Relaxed point defects in LuAlO3 (Pnma)

Each is one defect in a periodic cell, named by the atoms that it adds and removes. Nearby atoms may have rearranged, and its site needn't be the most stable one. Unless it was free, the lattice is the bulk crystal's, which may come from another functional.

One O vacancy (Al40Lu40O119, charge +2), loosely relaxed in r2SCAN:
199
Lattice="5.3296 7.3072 -10.188 5.3296 -7.3072 -10.188 -10.6593 7.3072 -5.094" pbc="T T T"
O 2.808 5.488 -23.398
Lu -0.34 5.474 -22.843
O 1.07 4.013 -21.91
O 1.06 6.978 -21.922
O 3.732 4.013 -21.393
O -1.586 6.978 -21.4
Lu 2.33 5.486 -20.461
Al 0.004 3.655 -20.38
Al 5.33 3.661 -20.381
Al 0.006 7.326 -20.383
Lu 8.315 1.83 -20.319
Lu -2.366 9.1 -20.301
O 0.144 5.49 -19.909
O 6.913 0.361 -19.357
O 1.594 3.297 -19.363
O 6.93 3.303 -19.361
O 1.577 7.68 -19.364
O 9.561 0.333 -18.876
O -1.068 3.293 -18.85
O -1.08 7.691 -18.87
O 4.265 3.301 -18.847
O -2.514 5.481 -18.307
O 2.81 5.487 -18.317
Lu 0.341 1.823 -17.926
Lu 5.664 1.833 -17.911
Lu 0.328 9.097 -17.85
Al 2.677 0.026 -17.797
Al 7.985 -0.002 -17.835
Al -2.659 3.654 -17.833
Al 2.67 3.66 -17.833
Lu -0.328 5.477 -17.761
Al -2.667 7.311 -17.827
Al -2.687 10.962 -17.808
O -2.804 1.818 -17.379
O 7.866 1.84 -17.356
O 2.521 1.836 -17.348
O -2.826 9.133 -17.33
O 1.077 -0.352 -16.81
O 6.412 -0.347 -16.806
O -4.238 4.001 -16.779
O 1.081 4.021 -16.822
O 6.442 4.025 -16.803
O -4.254 6.944 -16.814
O 1.065 6.966 -16.823
O -4.266 11.324 -16.813
O 3.748 -0.345 -16.286
O -1.598 4 -16.288
O 3.754 4.019 -16.309
O -1.585 6.951 -16.309
O -0.148 1.821 -15.787
O 5.205 1.835 -15.764
O -0.153 9.132 -15.736
Lu 2.337 -1.827 -15.359
Lu 7.667 -1.827 -15.362
Lu -2.998 5.497 -15.378
Lu 2.339 5.484 -15.367
Al 0.007 0.009 -15.28
Al 5.334 0.003 -15.275
Lu -2.331 1.809 -15.26
Al 0.029 3.643 -15.308
Al 5.339 3.659 -15.283
Al -0.002 7.298 -15.279
Lu 3.019 1.831 -15.201
Lu -2.341 9.132 -15.19
O 0.146 -1.818 -14.809
O 5.481 -1.825 -14.803
O -5.188 5.487 -14.822
O 0.144 5.474 -14.805
O 5.474 5.486 -14.809
O -5.186 12.788 -14.802
O 6.92 -4.01 -14.258
O -3.737 0.363 -14.272
O 1.598 0.363 -14.266
O 6.922 0.354 -14.259
O 1.609 3.291 -14.278
O 6.934 3.296 -14.271
O -3.744 7.647 -14.26
O 1.584 7.666 -14.266
O -3.745 10.606 -14.263
O -3.766 3.303 -14.151
O -1.087 0.385 -13.753
O -1.009 3.256 -13.79
O 4.265 3.306 -13.754
O 4.264 0.362 -13.749
O -1.085 7.631 -13.747
O -1.079 10.605 -13.746
O 2.819 -1.825 -13.212
O -2.561 5.421 -13.19
O 2.802 5.483 -13.22
Lu -5.038 1.73 -12.882
Lu 0.382 1.802 -12.819
Lu 5.656 1.834 -12.809
Al -2.466 3.587 -12.849
Lu 0.33 9.137 -12.823
Lu -5.001 9.156 -12.826
Al 2.665 -3.651 -12.74
Lu -0.337 -1.824 -12.658
Lu 5.003 -1.84 -12.657
Al -2.666 0.008 -12.738
Al 2.68 -0.001 -12.739
Al 2.667 3.661 -12.744
Lu -0.31 5.526 -12.66
Lu 4.988 5.48 -12.666
Lu -5.75 5.595 -12.733
Al -2.679 7.295 -12.73
Al 2.666 7.31 -12.745
Al -2.668 10.963 -12.734
O 2.537 1.834 -12.257
O -2.827 9.124 -12.256
O -2.876 1.896 -12.224
O 1.073 -3.289 -11.723
O 1.068 -0.342 -11.727
O 1.048 4.019 -11.731
O -4.242 6.875 -11.71
O 1.079 6.956 -11.713
O 3.734 -3.303 -11.194
O 3.737 -0.354 -11.204
O -1.608 -0.332 -11.211
O -1.674 4.023 -11.228
O 3.727 4.018 -11.206
O -6.81 4.076 -11.229
O -6.927 6.956 -11.213
O -1.579 6.966 -11.22
O 3.736 6.953 -11.217
O -6.92 11.317 -11.207
O -0.163 1.844 -10.688
O 5.179 1.828 -10.656
O -5.462 1.914 -10.713
O -5.465 9.122 -10.675
O -0.14 9.143 -10.671
O 5.195 -5.475 -10.641
Lu 2.313 -1.818 -10.293
Lu 2.322 5.482 -10.27
Al 5.32 -3.644 -10.178
Al -0.008 0.013 -10.192
Al 5.329 0.008 -10.208
Al -0.008 3.654 -10.196
Al 5.322 3.661 -10.192
Al -5.321 7.297 -10.206
Al 0.007 7.325 -10.189
Al 5.32 7.291 -10.213
Lu -2.335 1.822 -10.094
Lu 2.99 1.839 -10.115
Lu -2.891 5.572 -10.144
Lu -7.657 9.138 -10.111
Lu -2.326 9.152 -10.115
Al -5.45 3.644 -10.008
O -5.117 5.434 -9.763
O 0.137 -1.817 -9.719
O 0.103 5.483 -9.722
O -3.752 3.34 -9.255
O 1.581 0.378 -9.179
O 1.577 3.308 -9.176
O -3.721 7.645 -9.178
O -1.077 0.369 -8.663
O -1.101 3.31 -8.679
O 4.246 3.298 -8.662
O -6.38 7.627 -8.669
O -1.079 7.664 -8.663
O 4.284 -3.979 -8.623
O 4.263 0.329 -8.64
O -6.436 3.265 -8.592
O 2.784 -1.811 -8.132
O -7.837 5.475 -8.134
O -2.512 5.493 -8.054
O 2.799 5.482 -8.119
Lu 0.318 1.845 -7.72
Al -7.998 7.297 -7.657
Al 2.674 -3.65 -7.65
Lu -0.332 -1.827 -7.568
Al -2.662 0 -7.65
Al 2.623 0.025 -7.642
Al -2.669 3.658 -7.633
Al 2.656 3.658 -7.641
Lu -5.671 5.505 -7.533
Lu -0.315 5.487 -7.545
O -2.82 1.839 -7.186
O 2.511 1.835 -7.165
O 1.063 -0.351 -6.631
O -4.271 4.001 -6.646
O 1.071 4.011 -6.623
O -9.587 6.952 -6.633
O -1.598 -0.347 -6.118
O -6.924 4.025 -6.103
O -1.591 4.006 -6.108
O -6.926 6.957 -6.112
O -0.147 1.831 -5.574
Lu 2.315 -1.81 -5.18
Lu -8.331 5.481 -5.164
Al -0.007 0.006 -5.101
Al -5.336 3.659 -5.089
Al 0.002 3.654 -5.089
Lu -2.331 1.83 -5.019
O 1.599 0.35 -4.092
O -3.739 3.304 -4.086
O -1.075 0.362 -3.57
O -1.069 3.298 -3.557
Lu 0.33 1.825 -2.627
O -2.813 1.83 -2.077
